Relaxed point defects in SmSrInS3Se (Pnma)

Each is one defect in a periodic cell, named by the atoms that it adds and removes. Nearby atoms may have rearranged, and its site needn't be the most stable one. Unless it was free, the lattice is the bulk crystal's, which may come from another functional.

Sm in place of one Se atom (In8S24Se7Sm9Sr8, charge +5), relaxed in r2SCAN+rVV10:
56
Lattice="0 8.413 -6.6759 0 8.413 6.6759 14.5842 0 0" pbc="T T T"
S 9.643 8.585 -4.978
S 2.382 8.794 -4.983
S 6.167 6.355 -4.867
In 0.709 10.509 -3.991
Sr 3.457 6.272 -3.629
Sm 7.527 8.263 -3.286
Sm 3.688 10.519 -3.207
Sr 11.142 10.516 -2.989
In 13.379 6.28 -2.775
S 5.044 8.451 -1.896
S 8.378 10.518 -1.914
S 5.048 12.583 -1.896
S 5.024 4.484 -1.767
Se 1.202 6.266 -1.662
S 12.415 8.252 -1.663
S 12.401 12.785 -1.658
S 12.28 4.378 -1.627
Se 8.46 6.315 -1.632
S 1.447 10.512 -1.622
Se 8.459 14.72 -1.632
S 1.064 2.1 -1.545
Sr 3.751 2.105 -0.619
In 6.038 6.367 -0.613
In 6.037 14.672 -0.613
Sm 14.553 4.234 -0.116
Sm 0.085 8.349 -0.028
Sm 0.075 12.674 -0.031
Sr 10.909 6.395 0.197
Sr 10.907 14.653 0.203
Sr 3.875 10.516 0.271
In 9.293 2.117 0.356
In 8.639 10.519 0.546
Se 13.175 2.096 1.407
Se 13.422 10.509 1.413
S 13.568 6.294 1.48
S 13.569 14.732 1.48
S 2.374 3.823 1.696
S 9.657 4.053 1.704
S 2.265 8.596 1.667
S 9.624 8.579 1.682
S 2.26 12.435 1.664
S 9.622 12.462 1.679
S 6.17 6.264 1.81
Se 6.302 10.517 1.777
In 1.086 10.515 2.704
Sr 3.459 6.345 3.047
Sm 7.383 8.388 3.297
Sm 7.383 12.648 3.295
Sm 7.533 4.359 3.389
Sr 11.195 10.52 3.413
In 13.376 6.336 3.901
S 8.491 10.521 4.814
S 5.021 8.139 4.904
Se 1.202 6.339 5.011
S 12.287 8.243 5.045
Sm 14.559 8.376 6.556

Sm in place of one Se atom (In8S24Se7Sm9Sr8, charge -1), loosely relaxed in r2SCAN+rVV10:
56
Lattice="0 8.413 -6.6759 0 8.413 6.6759 14.5842 0 0" pbc="T T T"
S 2.912 8.478 -5.67
S 13.344 6.433 -5.072
S 9.693 8.778 -5.058
Se 13.861 10.463 -4.902
S 6.432 6.551 -4.622
Sm 4.454 10.201 -4.17
Sr 3.594 6.315 -3.709
In 1.57 10.308 -3.583
Sm 7.347 4.307 -3.39
Sr 11.268 10.581 -3.271
Sm 7.809 8.34 -3.223
In 13.309 6.303 -2.631
S 4.951 12.246 -2.503
S 5.128 8.524 -1.932
S 5.034 4.596 -1.798
S 8.645 10.637 -1.795
S 8.203 2.172 -1.679
S 0.968 2.044 -1.589
Se 1.178 6.424 -1.647
Se 1.192 14.518 -1.562
Se 8.572 6.259 -1.545
S 12.168 8.208 -1.538
S 12.146 12.848 -1.539
S 12.408 4.356 -1.412
Se 7.968 14.8 -1.423
Sr 3.764 2.118 -1.094
S 0.836 10.596 -1.135
In 6.107 6.491 -0.678
In 5.117 14.564 -0.428
Sr 3.677 10.682 -0.212
Sm 0.235 4.181 0.049
Sm 0.201 16.74 0.036
Sm 14.454 8.425 0.073
Sm 14.337 12.617 0.201
Sr 10.611 14.812 0.166
Sr 10.849 6.294 0.431
In 8.682 10.585 0.663
In 7.898 2.122 0.849
S 2.776 3.761 1.211
S 2.267 8.573 1.545
S 13.582 6.197 1.62
Se 6.211 10.646 1.606
S 9.554 3.986 1.674
S 6.205 6.357 1.734
S 2.165 12.458 1.733
Se 13.233 10.439 1.788
S 9.607 8.633 1.869
S 9.75 12.474 1.87
In 1.107 10.436 2.66
Sr 3.443 6.155 2.869
Sm 7.531 4.401 3.413
Sm 7.21 8.474 3.417
Sr 10.993 10.524 3.872
In 13.39 6.276 4.052
S 4.779 8.181 4.48
S 12.429 8.246 5.182

Sm in place of one Se atom (In8S24Se7Sm9Sr8, charge -3), loosely relaxed in r2SCAN+rVV10:
56
Lattice="0 8.413 -6.6759 0 8.413 6.6759 14.5842 0 0" pbc="T T T"
S 2.782 8.624 -5.685
S 9.682 8.684 -4.892
Se 13.838 10.515 -4.944
S 6.582 6.395 -4.655
Sm 4.51 10.511 -4.413
Sr 3.726 6.362 -3.863
In 1.633 10.516 -3.721
Sm 7.346 4.27 -3.161
Sr 11.272 10.515 -3.217
Sm 7.645 8.269 -3.114
Sm 7.641 12.761 -3.103
In 13.339 6.328 -2.674
S 4.964 8.743 -2.455
S 4.947 12.304 -2.466
S 4.902 4.406 -2.053
Se 1.192 6.429 -1.702
S 8.708 10.514 -1.67
Se 1.196 14.604 -1.703
S 8.377 2.106 -1.561
S 12.358 4.419 -1.461
S 12.184 8.198 -1.544
S 12.184 12.834 -1.546
Sr 3.55 2.099 -1.289
Se 8.053 6.305 -1.231
S 0.962 10.519 -1.185
Se 8.049 14.72 -1.218
In 5.213 6.519 -0.39
In 5.168 14.517 -0.393
Sr 3.825 10.524 -0.264
Sm 0.177 4.261 0.012
Sm 14.475 12.616 0.049
Sm 0.175 16.77 0.009
Sm 14.475 8.422 0.051
Sr 10.646 6.28 0.309
Sr 10.646 14.753 0.301
In 8.713 10.512 0.783
In 7.998 2.108 0.956
S 2.775 3.991 0.992
S 13.444 6.242 1.559
S 2.24 8.591 1.612
S 2.241 12.45 1.615
S 13.442 14.793 1.56
Se 6.278 10.507 1.712
Se 13.214 10.518 1.651
S 9.682 3.937 1.793
S 6.603 6.225 2.02
S 9.763 8.601 1.972
S 9.759 12.43 1.966
In 1.06 10.52 2.575
Sr 3.74 6.263 2.779
Sm 7.359 8.34 3.53
Sr 11.074 10.519 3.871
In 13.344 6.289 4
S 4.898 8.205 4.61
S 0.744 10.516 5.004
S 12.362 8.2 5.209

Sm in place of one Se atom (In8S24Se7Sm9Sr8, charge +2, atomic moments summing to 0.5 μB), relaxed in r2SCAN+rVV10:
56
Lattice="0 8.413 -6.6759 0 8.413 6.6759 14.5842 0 0" pbc="T T T"
S 9.548 8.635 -5.122
S 2.41 8.775 -4.996
S 6.189 6.282 -4.82
In 0.788 10.518 -3.998
Sr 3.525 6.269 -3.618
Sm 7.497 8.35 -3.447
Sm 7.41 4.205 -3.299
Sm 3.849 10.517 -3.291
Sr 11.024 10.516 -3.273
In 13.385 6.348 -2.787
S 5.012 12.578 -1.959
S 5.01 8.458 -1.95
S 8.421 10.515 -1.905
S 5.038 4.509 -1.746
Se 1.216 6.382 -1.679
Se 8.467 6.402 -1.682
S 12.367 8.301 -1.682
S 12.367 12.733 -1.683
Se 8.466 14.628 -1.683
Se 1.218 14.653 -1.677
S 12.407 4.404 -1.636
S 1.462 10.516 -1.63
S 1.3 2.102 -1.517
In 6.079 6.439 -0.598
In 6.078 14.591 -0.595
Sr 4.04 2.1 -0.489
Sm 0.106 4.252 -0.142
Sm 0.014 8.41 -0.022
Sm 0.015 12.624 -0.023
Sr 10.827 6.304 0.221
Sr 3.924 10.517 0.232
Sr 10.825 14.731 0.219
In 8.774 10.518 0.554
In 7.938 2.101 0.733
Se 13.278 2.106 1.338
S 13.568 6.277 1.455
S 13.565 14.755 1.454
S 9.549 3.982 1.551
S 2.258 8.588 1.629
Se 13.406 10.518 1.566
S 2.259 12.446 1.628
S 2.411 3.847 1.679
Se 6.389 10.516 1.704
S 9.717 8.575 1.788
S 9.713 12.461 1.789
S 6.188 6.339 1.851
In 1.148 10.517 2.731
Sr 3.527 6.353 3.059
Sm 7.501 4.269 3.226
Sm 7.413 8.413 3.376
Sr 11.094 10.518 3.654
In 13.387 6.272 3.89
S 5.042 8.11 4.928
S 8.371 10.516 4.933
S 12.408 8.218 5.038
Sm 0.103 8.368 6.536

Sm in place of one Se atom (In8S24Se7Sm9Sr8, charge +4, atomic moments summing to 0.4 μB), relaxed in r2SCAN+rVV10:
56
Lattice="0 8.413 -6.6759 0 8.413 6.6759 14.5842 0 0" pbc="T T T"
S 9.608 8.587 -5.022
S 2.416 8.79 -4.977
S 6.156 6.327 -4.888
In 0.754 10.518 -3.989
Sr 3.472 6.268 -3.628
Sm 7.494 8.325 -3.371
Sm 3.769 10.518 -3.224
Sr 11.113 10.517 -3.126
In 13.402 6.325 -2.785
S 5.017 8.445 -1.876
S 8.417 10.516 -1.898
S 5.019 12.589 -1.874
S 5.032 4.495 -1.774
Se 1.218 6.348 -1.657
Se 8.462 6.364 -1.685
S 12.388 8.276 -1.674
S 12.389 12.758 -1.674
Se 1.22 14.687 -1.655
Se 8.464 14.667 -1.687
S 12.369 4.4 -1.64
S 1.458 10.516 -1.618
S 1.201 2.103 -1.514
In 6.069 6.389 -0.634
In 6.071 14.646 -0.634
Sr 3.901 2.103 -0.538
Sm 0.049 4.25 -0.133
Sm 0.035 8.389 -0.014
Sm 0.037 12.644 -0.015
Sr 10.884 6.352 0.181
Sr 10.884 14.683 0.181
Sr 3.865 10.513 0.286
In 8.73 10.516 0.548
In 8.531 2.103 0.582
Se 13.242 2.105 1.368
S 13.566 6.281 1.464
Se 13.393 10.518 1.503
S 13.566 14.752 1.464
S 2.414 3.833 1.699
S 9.609 4.032 1.653
S 2.234 8.592 1.672
S 9.682 8.578 1.729
Se 6.352 10.514 1.708
S 2.237 12.439 1.67
S 9.677 12.457 1.727
S 6.157 6.291 1.788
In 1.088 10.517 2.739
Sr 3.474 6.353 3.05
Sm 7.496 4.293 3.305
Sm 7.392 8.396 3.298
Sm 7.388 12.635 3.298
Sr 11.16 10.519 3.566
In 13.404 6.296 3.891
S 8.414 10.517 4.845
S 5.035 8.127 4.901
S 12.369 8.221 5.033
Sm 0.046 8.371 6.544

Sm in place of one Se atom (In8S24Se7Sm9Sr8, charge -2, atomic moments summing to 0.6 μB), loosely relaxed in r2SCAN+rVV10:
56
Lattice="0 8.413 -6.6759 0 8.413 6.6759 14.5842 0 0" pbc="T T T"
S 2.872 8.493 -5.643
S 13.353 6.425 -5.081
S 9.63 8.744 -5.016
Se 13.848 10.463 -4.918
S 6.399 6.517 -4.615
Sm 4.527 10.191 -4.171
Sr 3.597 6.326 -3.655
In 1.617 10.407 -3.652
Sm 7.309 4.261 -3.37
Sr 11.247 10.553 -3.279
Sm 7.743 8.292 -3.165
In 13.29 6.315 -2.636
S 4.945 12.276 -2.512
S 4.918 8.599 -2.044
S 8.64 10.593 -1.782
S 8.215 2.134 -1.668
S 5.089 4.63 -1.74
Se 8.726 6.141 -1.687
Se 1.151 6.428 -1.655
S 0.995 2.053 -1.59
Se 1.188 14.528 -1.597
S 12.165 8.221 -1.527
S 12.137 12.842 -1.54
S 12.397 4.357 -1.434
Se 7.974 14.776 -1.378
S 0.838 10.588 -1.158
Sr 3.792 2.18 -1.035
In 6.234 6.602 -0.661
In 5.069 14.592 -0.418
Sr 3.684 10.692 -0.257
Sm 0.224 4.195 0.049
Sm 0.216 16.745 0.033
Sm 14.455 8.438 0.071
Sm 14.359 12.613 0.174
Sr 10.606 14.805 0.2
Sr 10.826 6.269 0.418
In 8.687 10.542 0.672
In 7.855 2.112 0.864
S 2.713 3.868 1.173
S 2.273 8.582 1.534
S 13.552 6.214 1.617
Se 6.214 10.578 1.594
S 9.557 3.952 1.686
S 2.178 12.473 1.716
S 6.298 6.304 1.803
Se 13.251 10.459 1.794
S 9.63 8.601 1.889
S 9.732 12.441 1.859
In 1.133 10.45 2.658
Sr 3.504 6.181 2.846
Sm 7.537 4.382 3.443
Sm 7.221 8.425 3.439
Sr 10.985 10.528 3.866
In 13.368 6.278 4.05
S 4.775 8.229 4.501
S 12.416 8.248 5.19

In in place of one S atom (In9S23Se8Sm8Sr8, charge +1), relaxed in r2SCAN+rVV10:
56
Lattice="0 8.413 -6.6759 0 8.413 6.6759 14.5842 0 0" pbc="T T T"
Se 6.155 10.521 -4.967
S 9.599 8.603 -4.944
S 6.127 6.327 -4.811
In 1.557 9.982 -4.108
Sm 7.363 4.24 -3.34
Sr 3.537 6.204 -3.289
Sm 7.319 8.446 -3.341
Sr 11.134 10.511 -3.139
In 13.295 6.325 -2.732
S 8.438 10.546 -1.825
S 5.14 4.44 -1.662
Se 8.491 6.366 -1.718
S 5.028 8.274 -1.717
S 4.962 12.855 -1.717
S 12.315 4.374 -1.586
Se 1.098 6.34 -1.619
S 12.262 8.253 -1.582
S 1.125 10.573 -1.574
S 1.176 2.059 -1.453
S 12.248 12.783 -1.549
In 6.164 14.676 -0.572
In 6.156 6.419 -0.546
Sr 3.88 2.326 -0.251
Sr 3.78 10.542 -0.23
Sm 0.027 8.515 -0.059
Sm 0.031 12.619 -0.049
Sm 0.045 4.219 0.099
Sr 10.801 6.311 0.223
In 3.029 15.488 0.227
Sr 10.74 14.683 0.287
In 8.57 2.137 0.617
In 8.501 10.472 0.602
S 13.469 6.371 1.507
S 13.491 14.787 1.492
S 2.314 3.928 1.607
S 2.316 8.626 1.598
Se 13.483 10.58 1.647
S 2.313 12.514 1.628
Se 13.504 2.129 1.675
Se 6.123 10.565 1.742
S 9.585 12.413 1.705
S 9.575 4.069 1.77
S 9.526 8.564 1.777
S 6.121 6.351 1.878
In 1.278 10.533 2.763
Sr 3.391 6.24 3.009
Sm 7.274 4.217 3.342
Sm 7.258 8.46 3.356
Sr 11.096 10.585 3.515
In 13.157 6.257 3.885
Se 8.462 6.348 4.945
S 8.432 10.534 4.861
Se 1.031 6.456 4.985
S 12.057 8.19 4.989
S 4.878 8.184 5.056
Sm 14.19 8.542 6.547

In in place of one S atom (In9S23Se8Sm8Sr8, charge +3), loosely relaxed in r2SCAN+rVV10:
56
Lattice="0 8.413 -6.6759 0 8.413 6.6759 14.5842 0 0" pbc="T T T"
S 9.542 8.61 -4.944
Se 6.088 10.538 -4.897
S 6.132 6.321 -4.793
In 0.798 11.211 -3.639
Sm 7.39 4.245 -3.293
Sr 3.561 6.133 -3.261
Sm 7.276 8.45 -3.304
Sm 7.202 12.65 -3.306
Sr 10.995 10.512 -3.11
In 13.243 6.398 -2.724
S 8.327 10.578 -1.794
Se 1.071 6.4 -1.652
Se 8.484 6.396 -1.703
S 4.977 8.235 -1.71
S 5.147 4.403 -1.612
S 12.263 4.407 -1.638
S 12.229 8.297 -1.555
S 1.24 2.015 -1.462
S 12.305 12.703 -1.549
S 4.843 13.103 -1.512
S 1.171 10.572 -1.401
In 6.154 6.406 -0.536
In 6.418 14.82 -0.524
Sr 3.954 2.211 -0.28
Sm 14.571 4.21 -0.159
Sr 3.908 10.545 -0.207
Sm 14.495 8.436 0.048
Sm 14.543 12.651 0.149
In 3.296 15.003 0.057
Sr 10.737 6.3 0.258
Sr 10.738 14.709 0.314
In 8.496 2.149 0.643
In 8.521 10.514 0.622
S 13.458 6.234 1.476
S 2.311 8.626 1.509
S 13.497 14.871 1.51
Se 13.42 2.082 1.597
S 2.291 3.981 1.589
Se 13.479 10.54 1.741
S 9.602 12.443 1.733
S 2.328 12.481 1.656
S 9.49 4.079 1.815
S 9.581 8.601 1.756
Se 6.153 10.581 1.785
S 6.133 6.365 1.885
In 1.316 10.484 2.75
Sr 3.445 6.39 2.98
Sm 7.319 8.472 3.333
Sr 11.054 10.567 3.531
In 13.128 6.196 3.863
Se 1.012 6.288 4.92
Se 8.596 6.32 4.861
S 8.433 10.531 4.892
S 5.019 8.216 5.046
S 12.119 8.168 4.977
Sm 14.297 8.431 6.42

In in place of one S atom (In9S23Se8Sm8Sr8, charge +5), relaxed in r2SCAN+rVV10:
56
Lattice="0 8.413 -6.6759 0 8.413 6.6759 14.5842 0 0" pbc="T T T"
S 13.498 6.614 -5.206
S 9.665 8.58 -4.923
Se 6.164 10.338 -4.917
S 6.126 6.159 -4.747
In 0.803 11.294 -3.632
Sm 7.418 8.282 -3.307
Sr 3.635 6.199 -3.193
Sr 11.021 10.539 -3.147
In 13.309 6.507 -2.765
S 8.365 10.499 -1.836
S 12.441 4.472 -1.678
Se 8.538 6.157 -1.724
Se 1.123 6.634 -1.661
S 5.143 8.159 -1.674
S 4.86 12.817 -1.67
Se 8.473 14.599 -1.729
S 5.096 4.344 -1.578
S 12.208 8.348 -1.582
S 12.236 12.787 -1.596
S 1.273 2.167 -1.468
S 1.196 10.767 -1.365
In 6.249 6.28 -0.516
In 6.299 14.649 -0.472
In 3.139 14.112 -0.4
Sr 3.941 2.204 -0.161
Sr 3.991 10.36 -0.238
Sm 0.124 4.405 -0.148
Sm 14.423 8.618 -0.011
Sm 14.4 12.796 0.086
Sr 10.831 6.244 0.17
Sr 10.704 14.706 0.321
In 8.547 2.032 0.613
In 8.591 10.528 0.564
S 13.537 6.387 1.485
S 2.27 8.761 1.522
S 2.342 12.782 1.503
Se 13.422 2.308 1.567
S 2.359 4.028 1.626
S 9.879 8.667 1.629
S 9.516 4.038 1.709
S 9.53 12.464 1.744
Se 6.228 10.306 1.773
Se 13.474 10.727 1.765
S 6.178 6.31 1.92
In 1.23 10.51 2.79
Sr 3.449 6.487 2.876
Sm 7.74 8.292 3.117
Sm 7.28 4.101 3.247
Sm 7.291 12.463 3.396
Sr 11.053 10.724 3.584
In 13.007 6.284 3.816
Se 0.993 6.467 4.917
S 8.396 10.333 4.868
S 12.042 8.238 4.95
S 4.361 7.776 5.658
Sm 14.185 8.632 6.408

In in place of one S atom (In9S23Se8Sm8Sr8, charge -1), loosely relaxed in r2SCAN+rVV10:
56
Lattice="0 8.413 -6.6759 0 8.413 6.6759 14.5842 0 0" pbc="T T T"
Se 6.192 10.518 -4.965
S 9.674 8.61 -4.897
S 6.352 6.332 -4.639
In 1.618 10.03 -4.013
Sr 3.645 6.256 -3.451
Sm 7.455 4.291 -3.305
Sm 7.361 8.443 -3.306
Sm 7.307 12.66 -3.263
Sr 11.186 10.521 -3.154
In 13.295 6.329 -2.739
S 4.864 12.543 -2.085
S 8.521 10.564 -1.777
S 5.144 4.467 -1.694
Se 1.13 6.329 -1.69
S 5.031 8.293 -1.702
S 12.283 4.405 -1.585
Se 8.541 6.396 -1.622
S 12.261 8.251 -1.57
S 12.221 12.809 -1.561
S 1.177 2.076 -1.5
S 1.072 10.601 -1.478
Se 7.995 14.779 -1.436
In 6.159 6.423 -0.558
In 5.461 14.462 -0.476
Sr 3.903 2.353 -0.294
Sr 3.781 10.549 -0.231
Sm 0.045 8.488 -0.079
Sm 14.566 12.601 0.016
In 3.044 15.832 -0.001
Sm 0.028 4.191 0.053
Sr 10.635 14.728 0.174
Sr 10.809 6.339 0.3
In 8.587 2.113 0.656
In 8.562 10.489 0.661
S 2.288 3.955 1.523
S 13.49 6.351 1.498
S 2.315 8.594 1.547
S 13.406 14.764 1.487
Se 13.512 2.103 1.608
S 2.301 12.496 1.638
Se 13.474 10.508 1.675
Se 6.172 10.641 1.731
S 9.608 4.063 1.789
S 9.713 12.408 1.754
S 6.181 6.357 1.863
S 9.508 8.552 1.872
In 1.306 10.5 2.736
Sr 3.426 6.209 2.927
Sm 7.134 8.477 3.461
Sr 11.121 10.525 3.583
In 13.232 6.258 3.892
S 4.654 8.417 4.695
Se 1.077 6.266 4.936
S 8.464 10.521 4.901
S 12.251 8.207 5.061
Sm 14.467 8.456 6.634

In in place of one S atom (In9S23Se8Sm8Sr8, charge +2, atomic moments summing to 0.5 μB), relaxed in r2SCAN+rVV10:
56
Lattice="0 8.413 -6.6759 0 8.413 6.6759 14.5842 0 0" pbc="T T T"
Se 6.153 10.528 -4.963
S 9.593 8.602 -4.938
S 6.099 6.32 -4.821
In 1.324 10.346 -3.966
Sm 7.379 4.247 -3.337
Sr 3.558 6.161 -3.273
Sm 7.302 8.444 -3.346
Sr 11.094 10.495 -3.11
In 13.293 6.344 -2.733
S 8.406 10.543 -1.823
Se 8.503 6.383 -1.731
S 5.01 8.267 -1.729
S 4.949 12.856 -1.724
S 5.167 4.442 -1.644
S 12.315 4.372 -1.613
Se 1.105 6.359 -1.625
S 12.276 8.256 -1.567
S 1.217 2.029 -1.458
S 1.141 10.572 -1.505
S 12.257 12.754 -1.53
In 6.176 6.437 -0.552
In 6.19 14.643 -0.571
Sr 3.944 2.299 -0.295
Sr 3.833 10.538 -0.217
Sm 0.028 4.21 -0.013
Sm 0.005 8.479 0.004
Sm 0.001 12.64 0.022
Sr 10.784 6.304 0.227
In 3.019 15.569 0.2
Sr 10.729 14.689 0.295
In 8.569 2.135 0.618
In 8.494 10.474 0.602
S 13.48 6.307 1.494
S 13.5 14.823 1.492
Se 13.478 2.102 1.641
S 2.333 3.918 1.577
S 2.331 8.627 1.593
S 2.328 12.524 1.617
Se 13.494 10.569 1.685
S 9.589 12.41 1.7
S 9.589 4.056 1.778
S 9.53 8.564 1.77
Se 6.129 10.564 1.768
S 6.137 6.355 1.87
In 1.308 10.535 2.754
Sr 3.425 6.26 3.003
Sm 7.279 4.219 3.336
Sm 7.281 8.453 3.353
Sr 11.072 10.57 3.506
In 13.153 6.201 3.871
Se 8.476 6.341 4.942
S 8.424 10.532 4.864
Se 1.045 6.401 4.972
S 12.068 8.16 4.953
S 4.858 8.141 5.065
Sm 14.199 8.5 6.467

In in place of one S atom (In9S23Se8Sm8Sr8, charge +4, atomic moments summing to 0.6 μB), relaxed in r2SCAN+rVV10:
56
Lattice="0 8.413 -6.6759 0 8.413 6.6759 14.5842 0 0" pbc="T T T"
S 13.507 6.508 -5.153
S 9.531 8.586 -4.943
Se 6.106 10.553 -4.9
S 6.045 6.314 -4.819
In 0.785 11.195 -3.633
Sm 7.362 4.244 -3.297
Sm 7.268 8.452 -3.308
Sr 3.54 6.144 -3.211
Sr 10.989 10.492 -3.096
In 13.228 6.418 -2.712
S 8.315 10.576 -1.796
Se 8.497 6.388 -1.723
S 4.991 8.21 -1.711
S 5.137 4.407 -1.608
S 12.267 4.422 -1.626
Se 1.057 6.459 -1.635
S 12.326 12.725 -1.566
S 1.25 2.071 -1.458
S 12.215 8.313 -1.527
S 4.92 12.984 -1.544
S 1.166 10.624 -1.38
In 6.186 6.39 -0.535
In 6.504 14.759 -0.517
Sr 3.971 2.204 -0.283
Sr 3.916 10.463 -0.234
Sm 14.58 4.257 -0.15
In 3.41 14.539 -0.112
Sm 14.478 8.494 0.056
Sm 14.509 12.699 0.144
Sr 10.743 6.321 0.262
Sr 10.751 14.706 0.327
In 8.505 2.123 0.633
In 8.483 10.504 0.623
S 13.49 6.281 1.504
S 2.305 8.672 1.537
Se 13.389 2.147 1.602
S 2.295 3.946 1.599
S 2.377 12.563 1.578
S 9.56 12.447 1.712
S 9.546 4.052 1.778
S 9.525 8.593 1.781
Se 6.11 10.584 1.795
Se 13.491 10.615 1.777
S 6.128 6.36 1.889
In 1.319 10.529 2.765
Sr 3.423 6.369 2.918
Sm 7.3 4.242 3.307
Sm 7.271 8.476 3.331
Sr 11.014 10.59 3.536
In 13.139 6.227 3.874
Se 8.637 6.355 4.835
S 8.375 10.525 4.888
Se 1.091 6.38 5.009
S 12.116 8.186 4.97
S 4.9 8.059 5.165
Sm 14.258 8.51 6.439

In in place of one S atom (In9S23Se8Sm8Sr8, charge -2, atomic moments summing to 0.5 μB), relaxed in r2SCAN+rVV10:
56
Lattice="0 8.413 -6.6759 0 8.413 6.6759 14.5842 0 0" pbc="T T T"
Se 6.215 10.513 -4.975
S 9.686 8.611 -4.875
S 6.373 6.327 -4.635
In 1.568 10.042 -4.041
Sr 3.647 6.249 -3.477
Sm 7.454 4.29 -3.29
Sm 7.366 8.439 -3.305
Sm 7.306 12.67 -3.268
Sr 11.195 10.543 -3.115
In 13.293 6.305 -2.736
S 4.874 12.53 -2.098
S 8.507 10.571 -1.774
S 5.134 4.459 -1.692
Se 1.141 6.331 -1.735
S 5.029 8.296 -1.714
S 12.266 4.378 -1.591
Se 8.535 6.397 -1.601
S 12.249 8.239 -1.592
S 1.071 10.594 -1.492
S 12.216 12.791 -1.501
S 1.179 2.05 -1.449
Se 7.998 14.785 -1.443
In 6.139 6.424 -0.561
In 5.448 14.463 -0.475
Sr 3.891 2.341 -0.273
Sr 3.76 10.55 -0.242
Sm 0.04 8.469 -0.084
Sm 14.454 0.055 0.008
Sm 0.043 4.19 0.029
Sm 14.582 12.613 0.01
In 3.037 15.847 0.027
Sr 10.655 14.73 0.175
Sr 10.844 6.331 0.286
In 8.616 2.11 0.658
In 8.571 10.5 0.665
S 13.52 6.336 1.426
S 2.299 3.972 1.531
S 2.339 8.551 1.484
S 13.391 14.75 1.492
Se 13.467 2.15 1.621
S 2.326 12.491 1.619
Se 13.516 10.504 1.681
Se 6.175 10.651 1.723
S 9.612 4.073 1.791
S 9.71 12.415 1.771
S 6.16 6.36 1.86
S 9.503 8.544 1.857
In 1.363 10.464 2.751
Sr 3.397 6.218 2.959
Sm 7.123 8.48 3.459
Sr 11.148 10.504 3.57
In 13.181 6.276 3.872
S 4.653 8.436 4.669
Se 1.038 6.312 4.943
S 8.476 10.516 4.898
S 12.226 8.246 5.128

In in place of one Se atom (In9S24Se7Sm8Sr8, charge +1), relaxed in r2SCAN+rVV10:
56
Lattice="0 8.413 -6.6759 0 8.413 6.6759 14.5842 0 0" pbc="T T T"
S 2.427 8.647 -5.122
S 9.592 8.64 -5.063
S 6.168 6.334 -4.867
In 1.237 10.516 -3.97
In 4.687 10.52 -3.683
Sr 3.473 6.301 -3.599
Sm 7.558 8.294 -3.381
Sr 11.144 10.515 -3.26
In 13.347 6.329 -2.751
S 8.473 10.516 -1.903
S 5 4.461 -1.752
S 5.085 8.331 -1.847
S 5.091 12.702 -1.845
Se 8.476 6.264 -1.699
Se 1.165 6.365 -1.654
Se 1.164 14.663 -1.656
S 12.352 4.385 -1.605
S 12.264 8.242 -1.628
S 12.261 12.789 -1.625
S 1.23 2.102 -1.539
S 1.168 10.514 -1.536
In 6.078 6.368 -0.622
In 6.081 14.669 -0.622
Sr 3.908 2.105 -0.387
Sm 0.074 4.226 -0.063
Sr 3.786 10.515 -0.133
Sm 14.55 8.427 -0.022
Sm 14.549 12.603 -0.023
Sr 10.825 6.291 0.24
Sr 10.824 14.744 0.243
In 8.631 10.516 0.55
In 7.991 2.109 0.741
Se 13.51 2.102 1.543
S 13.51 6.282 1.494
S 13.512 14.749 1.494
S 2.427 3.973 1.553
S 9.599 3.982 1.615
S 2.283 8.583 1.577
Se 6.21 10.516 1.631
Se 13.418 10.516 1.636
S 2.283 12.448 1.574
S 9.615 8.592 1.742
S 9.614 12.44 1.741
S 6.172 6.283 1.808
In 1.228 10.516 2.703
Sr 3.477 6.317 3.078
Sm 7.565 4.327 3.297
Sm 7.306 8.466 3.32
Sm 7.305 12.569 3.319
Sr 11.076 10.516 3.64
In 13.344 6.287 3.925
S 5 8.162 4.924
S 8.34 10.518 4.888
Se 8.479 6.36 4.977
S 12.353 8.232 5.07
Sm 0.076 8.391 6.612

In in place of one Se atom (In9S24Se7Sm8Sr8, charge +3), relaxed in r2SCAN+rVV10:
56
Lattice="0 8.413 -6.6759 0 8.413 6.6759 14.5842 0 0" pbc="T T T"
Sm -0.001 8.397 -6.659
S 2.533 8.764 -5.028
S 6.116 6.381 -4.857
S 9.543 8.594 -4.938
In 4.57 10.525 -4.049
In 1.138 10.515 -3.876
Sr 3.413 6.285 -3.574
Sm 7.357 8.337 -3.244
Sm 7.363 12.695 -3.242
Sr 11.154 10.516 -3.007
In 13.33 6.251 -2.692
S 8.403 10.516 -1.856
S 4.998 4.457 -1.765
S 4.962 8.346 -1.817
S 4.966 12.688 -1.814
Se 8.408 6.323 -1.671
Se 8.414 14.711 -1.671
Se 1.152 6.282 -1.596
S 12.284 8.199 -1.597
S 12.281 12.833 -1.593
Se 1.15 14.749 -1.6
S 1.013 2.103 -1.524
S 12.287 4.329 -1.517
S 1.196 10.515 -1.473
Sr 3.725 2.102 -0.662
In 5.985 6.375 -0.607
In 5.99 14.663 -0.608
Sr 3.781 10.515 -0.051
Sm -0.001 4.222 0.019
Sm -0.001 8.396 0
Sm 0 12.636 -0.002
Sr 10.822 6.338 0.24
Sr 10.825 14.696 0.244
In 9.119 2.103 0.391
In 8.565 10.517 0.597
Se 13.431 2.103 1.645
S 2.532 3.856 1.648
S 13.488 6.302 1.557
S 2.26 8.595 1.639
Se 13.395 10.517 1.556
S 2.262 12.437 1.637
S 13.492 14.731 1.558
S 9.546 4.025 1.737
S 9.588 8.58 1.725
Se 6.179 10.514 1.727
S 9.583 12.455 1.725
S 6.117 6.232 1.818
In 1.146 10.517 2.718
Sr 3.416 6.334 3.104
Sm 7.292 8.373 3.269
Sm 7.288 12.656 3.272
Sr 11.13 10.518 3.503
In 13.326 6.367 3.984
S 8.387 10.515 4.819
S 5.001 8.165 4.906
S 12.286 8.29 5.159
